Relaxed structures: Fm-3m KCl(100) on Pnma BaCeO3(010)

2 cells of KCl(100) on 1 of BaCeO3(010), with [010] along [100]; the film is strained by −0.1% and −0.5% in the plane and +0.3% along its normal. The learned potential PET-MAD placed the film on the substrate, for up to three pairs of terminations. DFT then relaxed up to 6 Å on each side of the interface, with the rest of the substrate held and the rest of the film rigid, and the same atoms of each slab alone.

The interface (10 Ba, 10 Ce, 12 Cl, 12 K and 30 O atoms), relaxed in r2SCAN+rVV10:
74
Lattice="6.2092 0 0 0 6.2326 0 0 0 51.2" pbc="T T F"
O 3.321 3.578 6.61
O 0.221 5.765 6.61
Ba 5.971 3.268 6.651
Ba 2.868 6.078 6.653
O 4.304 1.198 8.363
O 1.199 1.917 8.364
Ce 6.197 0.03 8.707
Ce 3.092 3.086 8.707
O 5.048 4.304 8.969
O 1.945 5.045 8.971
O 6.076 0.482 10.929
O 2.976 2.635 10.93
Ba 0.153 3.139 10.961
Ba 3.259 6.213 10.963
O 4.842 4.493 12.767
O 1.737 4.856 12.767
Ce 0 0 13.14
Ce 3.105 3.116 13.14
O 4.472 1.377 13.513
O 1.368 1.74 13.513
Ba 2.965 0.041 15.331
Ba 6.07 3.075 15.331
O 3.206 3.612 15.331
O 0.101 5.737 15.331
O 4.472 1.377 17.149
O 1.368 1.74 17.149
Ce 0 0 17.522
Ce 3.105 3.116 17.522
O 4.842 4.493 17.895
O 1.737 4.856 17.895
O 6.108 0.496 19.713
O 3.003 2.62 19.713
Ba 0.14 3.158 19.713
Ba 3.244 6.191 19.713
O 4.842 4.493 21.532
O 1.737 4.856 21.532
Ce 0.006 0.008 21.899
Ce 3.11 3.108 21.899
O 4.463 1.367 22.276
O 1.357 1.75 22.265
O 3.134 3.573 24.109
O 0.064 5.775 24.108
Ba 3.019 0.026 24.15
Ba 6.13 3.091 24.15
O 4.606 1.527 25.9
O 1.5 1.589 25.911
Ce 3.076 3.137 26.254
Ce 6.181 6.213 26.253
O 4.671 4.641 26.473
O 1.564 4.705 26.507
K 6.201 3.296 28.689
K 3.074 6.051 28.71
Cl 6.178 0.206 29.128
Cl 3.096 2.911 29.128
Cl 6.18 3.15 32.029
Cl 3.07 6.179 32.032
K 6.175 0.025 32.142
K 3.075 3.07 32.142
Cl 3.071 3.087 35.212
K 6.176 3.087 35.212
K 3.071 6.204 35.212
Cl 6.176 6.204 35.212
K 3.071 3.087 38.343
Cl 6.176 3.087 38.343
Cl 3.071 6.204 38.343
K 6.176 6.204 38.343
Cl 3.077 3.092 41.47
K 6.185 3.094 41.469
K 3.08 6.21 41.469
Cl 6.182 6.209 41.47
K 3.075 3.092 44.564
Cl 6.178 3.092 44.59
Cl 3.074 6.208 44.59
K 6.179 6.208 44.564

The strained slab of Fm-3m KCl(100) alone (12 Cl and 12 K atoms), relaxed in r2SCAN+rVV10:
24
Lattice="6.2092 0 0 0 6.2326 0 0 0 28.8" pbc="T T F"
Cl 3.077 3.096 6.592
K 6.181 3.1 6.616
K 3.075 6.21 6.62
Cl 6.18 6.214 6.588
K 3.079 3.094 9.712
Cl 6.177 3.098 9.711
Cl 3.067 6.209 9.712
K 6.173 6.217 9.707
Cl 3.072 3.105 12.834
K 6.177 3.105 12.834
K 3.072 6.221 12.834
Cl 6.177 6.221 12.834
K 3.072 3.105 15.965
Cl 6.177 3.105 15.965
Cl 3.072 6.221 15.965
K 6.177 6.221 15.965
Cl 3.079 3.11 19.092
K 6.186 3.111 19.091
K 3.082 6.227 19.091
Cl 6.183 6.226 19.092
K 3.076 3.109 22.186
Cl 6.18 3.109 22.212
Cl 3.075 6.225 22.212
K 6.18 6.225 22.186

The interface (10 Ba, 10 Ce, 12 Cl, 12 K and 30 O atoms), relaxed in r2SCAN+rVV10:
74
Lattice="6.2092 0 0 0 6.2326 0 0 0 51.2" pbc="T T F"
Ce 3.08 3.145 6.532
O 1.5 4.64 6.522
O 4.603 4.708 6.515
Ce 6.184 6.206 6.534
O 1.541 1.547 6.889
O 4.648 1.566 6.888
Ba 3.062 0.01 8.584
Ba 6.165 3.111 8.581
O 3.13 3.499 8.68
O 0.017 5.848 8.68
O 4.423 1.337 10.56
O 1.32 1.777 10.557
Ce 0 0 10.875
Ce 3.105 3.116 10.875
O 4.842 4.493 11.248
O 1.737 4.856 11.248
O 6.108 0.496 13.066
O 3.003 2.62 13.066
Ba 0.14 3.158 13.066
Ba 3.244 6.191 13.066
O 4.842 4.493 14.884
O 1.737 4.856 14.884
Ce 0 0 15.257
Ce 3.105 3.116 15.257
O 4.472 1.377 15.63
O 1.368 1.74 15.63
Ba 2.965 0.041 17.448
Ba 6.07 3.075 17.448
O 3.206 3.612 17.448
O 0.101 5.737 17.448
O 4.472 1.377 19.266
O 1.368 1.74 19.266
Ce 0 0 19.64
Ce 3.105 3.116 19.64
O 4.842 4.493 20.013
O 1.737 4.856 20.013
O 6.095 0.471 21.834
O 2.99 2.644 21.834
Ba 0.152 3.149 21.824
Ba 3.257 6.198 21.825
O 4.936 4.398 23.755
O 1.832 4.948 23.756
Ce 6.195 0.021 24.054
Ce 3.09 3.092 24.054
O 4.352 1.262 24.337
O 1.248 1.851 24.338
Ba 6.01 3.232 26.033
Ba 2.906 6.114 26.033
O 3.264 3.521 26.203
O 0.158 5.823 26.203
K 3.091 3.181 28.936
K 6.195 6.155 28.936
Cl 3.1 0.073 29.142
Cl 6.205 3.029 29.141
K 3.084 0.007 32.21
Cl 3.085 3.125 32.152
K 6.189 3.086 32.209
Cl 6.19 6.2 32.152
K 3.073 3.095 35.303
Cl 6.177 3.095 35.303
Cl 3.073 6.211 35.303
K 6.177 6.211 35.303
Cl 3.073 3.095 38.433
K 6.177 3.095 38.433
K 3.073 6.211 38.433
Cl 6.177 6.211 38.433
K 3.082 3.101 41.56
Cl 6.183 3.1 41.561
Cl 3.079 6.216 41.561
K 6.187 6.217 41.56
Cl 3.075 3.099 44.681
K 6.181 3.099 44.654
K 3.076 6.215 44.654
Cl 6.18 6.215 44.681
